Relaxed structures from a DFT study of the ligand transfer F* + Hhfac → hfac* + HF, which hands hfac to a top Zn atom (originally bonded to 4 F and 1 O) on fluorinated wurtzite ZnO(10-10), with 11.9 F per nm²

They can include metastable forms and reference structures, such as a clean host or a free molecule. Learned potentials proposed many of the starting structures, and made any amorphous part.

A slab (C5F38H2O50Zn64), relaxed in r2SCAN+rVV10 with the first 72 atoms held:
159
Lattice="12.232 0 0 -5.4269 10.9622 0 0 0 30" pbc="T T F"
F 7.604 2.604 6
F 3.189 5.344 6
F -1.225 8.085 6
F 6.592 10.825 6
F 5.708 0.108 6.566
F 1.293 2.848 6.566
F 9.11 5.589 6.566
F 4.696 8.329 6.566
Zn 0.763 1.065 7.164
Zn 8.58 3.806 7.164
Zn 4.166 6.546 7.164
Zn -0.249 9.287 7.164
Zn 6.806 1.475 7.353
Zn 2.391 4.216 7.353
Zn -2.023 6.957 7.353
Zn 5.794 9.697 7.353
O 2.419 0.333 7.753
O 10.237 3.073 7.753
O 5.822 5.814 7.753
O 1.407 8.554 7.753
F 8.484 0.379 7.923
F 4.069 3.119 7.923
F -0.345 5.86 7.923
F 7.472 8.6 7.923
O 11.643 0.29 8.563
Zn 10.093 1.431 8.645
O 7.228 3.031 8.563
Zn 5.678 4.171 8.645
O 2.813 5.771 8.563
Zn 1.264 6.912 8.645
O -1.601 8.512 8.563
Zn -3.151 9.652 8.645
Zn 3.641 1.34 8.679
Zn -0.774 4.081 8.679
Zn 7.043 6.822 8.679
Zn 2.629 9.562 8.679
F 5.519 0.695 8.988
F 1.105 3.436 8.988
F 8.922 6.176 8.988
F 4.507 8.917 8.988
Zn 12.2 0.006 10.413
Zn 7.785 2.747 10.413
Zn 3.371 5.487 10.413
Zn -1.044 8.228 10.413
O 9.46 1.704 10.505
O 5.045 4.444 10.505
O 0.63 7.185 10.505
O -3.784 9.925 10.505
O 3.331 1.725 10.573
O -1.083 4.466 10.573
O 6.734 7.206 10.573
O 2.319 9.947 10.573
Zn 6.114 0.017 10.766
Zn 1.699 2.757 10.766
Zn -2.716 5.498 10.766
Zn 5.102 8.238 10.766
Zn 9.171 0.023 11.44
Zn 10.832 2.724 11.447
Zn 4.756 2.763 11.44
Zn 0.342 5.504 11.44
Zn 6.417 5.465 11.447
Zn -4.073 8.244 11.44
Zn 2.002 8.205 11.447
Zn -2.412 10.946 11.447
O 0.27 1.677 11.48
O 6.446 1.766 11.519
O 8.087 4.417 11.48
O 2.031 4.507 11.519
O -2.384 7.247 11.519
O 3.673 7.158 11.48
O -0.742 9.898 11.48
O 5.433 9.988 11.519
O 2.483 0.291 13.345
O 8.663 0.386 13.305
Zn 0.805 1.33 13.345
O 10.308 3.038 13.348
O 4.246 3.133 13.31
Zn 8.614 4.05 13.335
O 5.88 5.771 13.344
O -0.147 5.871 13.325
Zn 4.187 6.793 13.348
O 7.664 8.609 13.315
Zn -0.201 9.547 13.342
Zn 6.994 1.418 13.367
Zn 2.564 4.154 13.382
Zn -1.827 6.892 13.369
O 1.475 8.497 13.356
Zn 5.988 9.625 13.365
Zn 7.324 6.851 14.037
Zn 2.906 9.593 14.04
Zn 3.914 1.378 14.054
Zn -0.501 4.128 14.08
O 5.561 0.351 14.177
O 1.131 3.077 14.217
O 8.959 5.807 14.161
O 4.546 8.559 14.189
O 11.667 0.337 14.311
O 7.268 3.072 14.345
O -1.545 8.553 14.32
Zn 9.994 1.368 14.408
Zn 5.583 4.105 14.428
O 2.844 5.812 14.358
Zn -3.218 9.58 14.43
Zn 1.162 6.845 14.486
F 3.322 2.044 15.839
F 6.73 7.484 15.838
F 2.318 10.262 15.831
F -1.076 4.805 15.875
Zn 9.26 5.431 16.045
Zn 1.429 2.714 16.117
Zn 4.848 8.163 16.067
Zn 0.449 10.944 16.069
Zn 0.049 0.057 16.152
Zn 7.917 2.788 16.194
Zn 3.472 5.496 16.217
Zn -0.913 8.284 16.198
O 9.453 1.623 16.268
O 5.044 4.372 16.285
O -3.838 9.885 16.262
O 0.622 7.145 16.357
F -2.638 7.277 16.642
F 6.313 1.726 16.896
F 1.828 4.481 16.862
F 5.273 9.933 16.866
O -0.866 10.006 16.918
O 0.266 1.667 17.083
O 8.087 4.444 17.055
O 3.711 7.148 17.071
Zn 8.01 8.304 17.418
Zn 9.025 0.051 17.456
Zn 4.623 2.809 17.475
Zn 0.139 5.617 17.63
Zn -2.492 10.696 17.599
Zn 10.815 2.345 17.65
Zn 6.417 5.145 17.666
Zn 2.051 7.837 17.696
F 3.498 1.473 18.28
F -0.924 4.098 18.31
F 7.009 6.912 18.294
F 2.537 9.639 18.265
F 9.845 1.146 18.826
F 5.483 3.902 18.824
F -3.255 9.32 18.781
F 1.401 6.429 18.859
O -1.414 6.586 18.893
H 9.666 5.105 19.203
F 0.018 8.829 19.269
O 8.915 4.906 19.807
C -1.606 7.22 19.944
C -0.629 8.348 20.336
C 8.803 5.835 20.717
C -2.647 6.942 20.864
F -1.262 9.364 20.927
F 6.499 5.517 20.984
F 0.273 7.862 21.197
C 7.649 5.536 21.664
H -2.829 7.611 21.689
F 7.819 4.342 22.238
F 7.557 6.458 22.626

A slab (C5F38H2O50Zn64), relaxed in r2SCAN+rVV10 with the first 72 atoms held:
159
Lattice="12.232 0 0 -5.4269 10.9622 0 0 0 30" pbc="T T F"
F 7.604 2.604 6
F 3.189 5.344 6
F -1.225 8.085 6
F 6.592 10.825 6
F 5.708 0.108 6.566
F 1.293 2.848 6.566
F 9.11 5.589 6.566
F 4.696 8.329 6.566
Zn 0.763 1.065 7.164
Zn 8.58 3.806 7.164
Zn 4.166 6.546 7.164
Zn -0.249 9.287 7.164
Zn 6.806 1.475 7.353
Zn 2.391 4.216 7.353
Zn -2.023 6.957 7.353
Zn 5.794 9.697 7.353
O 2.419 0.333 7.753
O 10.237 3.073 7.753
O 5.822 5.814 7.753
O 1.407 8.554 7.753
F 8.484 0.379 7.923
F 4.069 3.119 7.923
F -0.345 5.86 7.923
F 7.472 8.6 7.923
O 11.643 0.29 8.563
Zn 10.093 1.431 8.645
O 7.228 3.031 8.563
Zn 5.678 4.171 8.645
O 2.813 5.771 8.563
Zn 1.264 6.912 8.645
O -1.601 8.512 8.563
Zn -3.151 9.652 8.645
Zn 3.641 1.34 8.679
Zn -0.774 4.081 8.679
Zn 7.043 6.822 8.679
Zn 2.629 9.562 8.679
F 5.519 0.695 8.988
F 1.105 3.436 8.988
F 8.922 6.176 8.988
F 4.507 8.917 8.988
Zn 12.2 0.006 10.413
Zn 7.785 2.747 10.413
Zn 3.371 5.487 10.413
Zn -1.044 8.228 10.413
O 9.46 1.704 10.505
O 5.045 4.444 10.505
O 0.63 7.185 10.505
O -3.784 9.925 10.505
O 3.331 1.725 10.573
O -1.083 4.466 10.573
O 6.734 7.206 10.573
O 2.319 9.947 10.573
Zn 6.114 0.017 10.766
Zn 1.699 2.757 10.766
Zn -2.716 5.498 10.766
Zn 5.102 8.238 10.766
Zn 9.171 0.023 11.44
Zn 10.832 2.724 11.447
Zn 4.756 2.763 11.44
Zn 0.342 5.504 11.44
Zn 6.417 5.465 11.447
Zn -4.073 8.244 11.44
Zn 2.002 8.205 11.447
Zn -2.412 10.946 11.447
O 0.27 1.677 11.48
O 6.446 1.766 11.519
O 8.087 4.417 11.48
O 2.031 4.507 11.519
O -2.384 7.247 11.519
O 3.673 7.158 11.48
O -0.742 9.898 11.48
O 5.433 9.988 11.519
O 2.484 0.289 13.345
O 8.669 0.393 13.305
Zn 0.804 1.329 13.344
O 10.298 3.039 13.341
O 4.247 3.127 13.306
Zn 8.613 4.069 13.348
O 5.884 5.773 13.343
O -0.16 5.874 13.309
Zn 4.198 6.801 13.342
O 1.47 8.517 13.342
O 7.652 8.608 13.313
Zn -0.215 9.548 13.35
Zn 6.987 1.405 13.376
Zn 2.57 4.148 13.375
Zn -1.841 6.891 13.376
Zn 5.975 9.632 13.376
Zn 3.919 1.373 14.05
Zn -0.498 4.12 14.044
Zn 2.906 9.601 14.043
Zn 7.313 6.86 14.058
O 5.553 0.338 14.215
O 1.136 3.081 14.213
O 8.952 5.824 14.209
O 4.538 8.553 14.199
O 11.679 0.342 14.321
O 7.258 3.074 14.333
O 2.844 5.814 14.335
O -1.56 8.55 14.345
Zn 10 1.371 14.424
Zn 5.581 4.105 14.417
Zn 1.168 6.856 14.432
Zn -3.239 9.582 14.427
F 3.322 2.061 15.823
F -1.088 4.804 15.822
F 2.315 10.296 15.811
F 6.705 7.495 15.853
Zn 1.436 2.701 16.109
Zn 9.261 5.451 16.105
Zn 4.818 8.177 16.094
Zn 0.434 10.919 16.116
Zn 0.08 0.058 16.174
Zn 7.895 2.802 16.187
Zn 3.466 5.534 16.185
Zn -0.91 8.273 16.203
O 9.444 1.669 16.271
O 5.019 4.393 16.267
O 0.639 7.134 16.287
O -3.817 9.859 16.271
F 5.218 9.994 16.754
F 6.277 1.741 16.881
F 1.864 4.472 16.89
F -2.544 7.221 16.888
O 0.232 1.699 17.064
O 8.041 4.458 17.05
O 3.647 7.169 17.086
O -0.801 9.938 17.054
Zn 9.019 0.097 17.465
Zn 4.6 2.824 17.461
Zn 0.184 5.565 17.455
Zn 8.006 8.307 17.48
Zn 6.379 5.187 17.609
Zn 10.804 2.419 17.66
Zn -2.458 10.646 17.662
Zn 2.012 7.891 17.756
F 3.498 1.469 18.247
F -0.919 4.205 18.249
F 2.441 9.732 18.236
F 6.937 6.929 18.294
F 9.856 1.191 18.822
F 5.449 3.952 18.803
F 0.94 6.684 18.843
F -3.419 9.435 18.831
F 5.255 9.094 19.202
O 3.178 7.411 20.042
H 2.772 6.481 20.096
O 2.983 4.939 20.429
C 4.416 7.289 20.463
C 5.172 8.604 20.461
F 4.219 2.577 20.898
C 4.136 4.954 20.868
C 4.964 6.123 20.894
F 6.411 8.463 20.924
H 5.982 6.086 21.247
F 4.535 9.513 21.199
C 4.667 3.662 21.521
F 6.004 3.623 21.557
F 4.223 3.63 22.792

A slab (C5F38H2O50Zn64), relaxed in r2SCAN+rVV10 with the first 72 atoms held:
159
Lattice="12.232 0 0 -5.4269 10.9622 0 0 0 30" pbc="T T F"
F 7.604 2.604 6
F 3.189 5.344 6
F -1.225 8.085 6
F 6.592 10.825 6
F 5.708 0.108 6.566
F 1.293 2.848 6.566
F 9.11 5.589 6.566
F 4.696 8.329 6.566
Zn 0.763 1.065 7.164
Zn 8.58 3.806 7.164
Zn 4.166 6.546 7.164
Zn -0.249 9.287 7.164
Zn 6.806 1.475 7.353
Zn 2.391 4.216 7.353
Zn -2.023 6.957 7.353
Zn 5.794 9.697 7.353
O 2.419 0.333 7.753
O 10.237 3.073 7.753
O 5.822 5.814 7.753
O 1.407 8.554 7.753
F 8.484 0.379 7.923
F 4.069 3.119 7.923
F -0.345 5.86 7.923
F 7.472 8.6 7.923
O 11.643 0.29 8.563
Zn 10.093 1.431 8.645
O 7.228 3.031 8.563
Zn 5.678 4.171 8.645
O 2.813 5.771 8.563
Zn 1.264 6.912 8.645
O -1.601 8.512 8.563
Zn -3.151 9.652 8.645
Zn 3.641 1.34 8.679
Zn -0.774 4.081 8.679
Zn 7.043 6.822 8.679
Zn 2.629 9.562 8.679
F 5.519 0.695 8.988
F 1.105 3.436 8.988
F 8.922 6.176 8.988
F 4.507 8.917 8.988
Zn 12.2 0.006 10.413
Zn 7.785 2.747 10.413
Zn 3.371 5.487 10.413
Zn -1.044 8.228 10.413
O 9.46 1.704 10.505
O 5.045 4.444 10.505
O 0.63 7.185 10.505
O -3.784 9.925 10.505
O 3.331 1.725 10.573
O -1.083 4.466 10.573
O 6.734 7.206 10.573
O 2.319 9.947 10.573
Zn 6.114 0.017 10.766
Zn 1.699 2.757 10.766
Zn -2.716 5.498 10.766
Zn 5.102 8.238 10.766
Zn 9.171 0.023 11.44
Zn 10.832 2.724 11.447
Zn 4.756 2.763 11.44
Zn 0.342 5.504 11.44
Zn 6.417 5.465 11.447
Zn -4.073 8.244 11.44
Zn 2.002 8.205 11.447
Zn -2.412 10.946 11.447
O 0.27 1.677 11.48
O 6.446 1.766 11.519
O 8.087 4.417 11.48
O 2.031 4.507 11.519
O -2.384 7.247 11.519
O 3.673 7.158 11.48
O -0.742 9.898 11.48
O 5.433 9.988 11.519
O 2.483 0.295 13.343
O 8.662 0.388 13.308
Zn 0.795 1.324 13.346
O 10.297 3.032 13.343
O 4.256 3.131 13.313
Zn 8.614 4.068 13.349
O 5.884 5.777 13.345
O -0.16 5.875 13.307
Zn 4.198 6.809 13.348
O 1.468 8.511 13.344
O 7.659 8.612 13.307
Zn -0.216 9.542 13.345
Zn 6.987 1.41 13.376
Zn 2.58 4.155 13.371
Zn -1.841 6.89 13.377
Zn 5.977 9.625 13.372
Zn 3.917 1.377 14.047
Zn -0.495 4.116 14.035
Zn 7.322 6.859 14.049
Zn 2.902 9.597 14.046
O 5.551 0.335 14.207
O 1.144 3.083 14.191
O 8.956 5.82 14.213
O 4.539 8.562 14.207
O 11.672 0.33 14.325
O 7.258 3.076 14.335
O 2.849 5.816 14.339
O -1.567 8.555 14.343
Zn 9.997 1.365 14.429
Zn 5.586 4.115 14.43
Zn 1.167 6.849 14.436
Zn -3.244 9.591 14.425
F 3.32 2.042 15.838
F -1.081 4.81 15.806
F 6.73 7.555 15.817
F 2.305 10.241 15.833
Zn 1.438 2.721 16.089
Zn 9.266 5.442 16.111
Zn 4.845 8.19 16.103
Zn 0.429 10.9 16.096
Zn 0.071 0.063 16.183
Zn 7.892 2.795 16.19
Zn 3.485 5.542 16.194
Zn -0.931 8.28 16.2
O 9.419 1.633 16.272
O 5.029 4.395 16.288
O 0.611 7.132 16.288
O -3.803 9.893 16.273
F 6.28 1.716 16.863
F 1.859 4.488 16.868
F -2.55 7.222 16.883
F 5.271 9.96 16.887
O 0.174 1.748 16.985
O 8.044 4.45 17.052
O 3.636 7.194 17.056
O -0.794 9.938 17.069
Zn 4.622 2.806 17.436
Zn 9.018 0.078 17.478
Zn 0.169 5.553 17.467
Zn 8.015 8.328 17.465
Zn 10.773 2.434 17.668
Zn 6.397 5.171 17.679
Zn 1.983 7.884 17.684
Zn -2.45 10.66 17.668
F -1.018 4.247 18.228
F 6.917 6.96 18.233
F 3.501 1.486 18.282
F 2.489 9.679 18.269
F 9.844 1.196 18.828
F 5.542 3.829 18.808
F 1.021 6.642 18.831
F -3.406 9.441 18.828
F 0.932 1.44 19.674
O 1.549 4.046 19.826
H 2.1 4.895 19.784
O 3.509 5.608 20.102
C 2.247 3.197 20.541
F 6.143 5.86 20.625
C 1.516 1.89 20.794
C 4.057 4.731 20.778
C 3.48 3.455 21.056
F 2.344 0.946 21.244
C 5.417 5.068 21.417
H 4.008 2.709 21.626
F 0.553 2.079 21.707
F 6.132 3.973 21.696
F 5.201 5.723 22.571

A slab (C5F37HO50Zn64), relaxed in r2SCAN+rVV10 with the first 72 atoms held:
157
Lattice="12.232 0 0 -5.4269 10.9622 0 0 0 30" pbc="T T F"
F 7.604 2.604 6
F 3.189 5.344 6
F -1.225 8.085 6
F 6.592 10.825 6
F 5.708 0.108 6.566
F 1.293 2.848 6.566
F 9.11 5.589 6.566
F 4.696 8.329 6.566
Zn 0.763 1.065 7.164
Zn 8.58 3.806 7.164
Zn 4.166 6.546 7.164
Zn -0.249 9.287 7.164
Zn 6.806 1.475 7.353
Zn 2.391 4.216 7.353
Zn -2.023 6.957 7.353
Zn 5.794 9.697 7.353
O 2.419 0.333 7.753
O 10.237 3.073 7.753
O 5.822 5.814 7.753
O 1.407 8.554 7.753
F 8.484 0.379 7.923
F 4.069 3.119 7.923
F -0.345 5.86 7.923
F 7.472 8.6 7.923
O 11.643 0.29 8.563
Zn 10.093 1.431 8.645
O 7.228 3.031 8.563
Zn 5.678 4.171 8.645
O 2.813 5.771 8.563
Zn 1.264 6.912 8.645
O -1.601 8.512 8.563
Zn -3.151 9.652 8.645
Zn 3.641 1.34 8.679
Zn -0.774 4.081 8.679
Zn 7.043 6.822 8.679
Zn 2.629 9.562 8.679
F 5.519 0.695 8.988
F 1.105 3.436 8.988
F 8.922 6.176 8.988
F 4.507 8.917 8.988
Zn 12.2 0.006 10.413
Zn 7.785 2.747 10.413
Zn 3.371 5.487 10.413
Zn -1.044 8.228 10.413
O 9.46 1.704 10.505
O 5.045 4.444 10.505
O 0.63 7.185 10.505
O -3.784 9.925 10.505
O 3.331 1.725 10.573
O -1.083 4.466 10.573
O 6.734 7.206 10.573
O 2.319 9.947 10.573
Zn 6.114 0.017 10.766
Zn 1.699 2.757 10.766
Zn -2.716 5.498 10.766
Zn 5.102 8.238 10.766
Zn 9.171 0.023 11.44
Zn 10.832 2.724 11.447
Zn 4.756 2.763 11.44
Zn 0.342 5.504 11.44
Zn 6.417 5.465 11.447
Zn -4.073 8.244 11.44
Zn 2.002 8.205 11.447
Zn -2.412 10.946 11.447
O 0.27 1.677 11.48
O 6.446 1.766 11.519
O 8.087 4.417 11.48
O 2.031 4.507 11.519
O -2.384 7.247 11.519
O 3.673 7.158 11.48
O -0.742 9.898 11.48
O 5.433 9.988 11.519
O 2.48 0.3 13.339
O 8.658 0.389 13.308
O 4.246 3.134 13.309
Zn 8.614 4.052 13.342
O 5.885 5.769 13.343
O -0.158 5.868 13.323
Zn 4.196 6.794 13.344
O 1.478 8.511 13.345
O 7.664 8.606 13.306
Zn -0.194 9.56 13.339
Zn 0.8 1.34 13.351
Zn 6.983 1.413 13.377
O 10.308 3.036 13.35
Zn 2.559 4.148 13.383
Zn -1.84 6.892 13.377
Zn 5.986 9.618 13.362
Zn 7.333 6.847 14.034
Zn 2.914 9.596 14.041
Zn 3.908 1.384 14.058
Zn -0.512 4.131 14.089
O 5.55 0.349 14.217
O 1.124 3.086 14.236
O 8.96 5.8 14.185
O 4.545 8.555 14.19
O 11.663 0.332 14.302
O 2.839 5.818 14.338
O -1.535 8.563 14.315
Zn 9.993 1.367 14.416
O 7.27 3.067 14.35
Zn 5.589 4.103 14.427
Zn 1.164 6.856 14.444
Zn -3.22 9.578 14.408
F 3.322 2.053 15.84
F 6.735 7.519 15.808
F 2.298 10.227 15.835
F -1.116 4.828 15.887
Zn 0.077 0.013 16.125
Zn 1.43 2.72 16.144
Zn 9.212 5.462 16.104
Zn 4.872 8.158 16.072
Zn 0.416 10.929 16.108
Zn 7.921 2.792 16.206
Zn 3.472 5.513 16.19
Zn -0.948 8.298 16.194
O -3.787 9.882 16.242
O 9.457 1.628 16.279
O 5.031 4.386 16.275
O 0.625 7.173 16.312
F -2.692 7.333 16.583
F 6.303 1.727 16.898
F 1.827 4.517 16.853
F 5.263 9.938 16.858
O 3.674 7.173 17.047
O 0.303 1.605 17.066
O 8.032 4.448 17.067
O -0.796 9.946 17.075
Zn 9.018 0.061 17.453
Zn 4.629 2.834 17.475
Zn 0.077 5.608 17.502
Zn 8.002 8.34 17.465
Zn 2.025 7.948 17.554
Zn -2.471 10.696 17.618
Zn 10.868 2.291 17.677
Zn 6.383 5.18 17.673
F 6.896 6.975 18.245
F 3.53 1.484 18.275
F -0.624 3.949 18.292
F 2.471 9.691 18.27
O -1.461 6.394 18.671
F 9.857 1.122 18.836
F 5.42 3.968 18.837
F -3.406 9.468 18.802
O 1.27 6.597 18.887
C -1.39 6.307 19.913
F 8.799 5.131 20.011
C 1.01 6.595 20.147
F -3.466 7.233 20.543
C -2.748 6.108 20.617
F 2.888 7.913 20.631
C -0.227 6.4 20.71
F 3.088 5.766 20.856
C 2.251 6.798 21.018
H -0.317 6.35 21.783
F -2.61 5.783 21.908
F 1.959 6.906 22.315
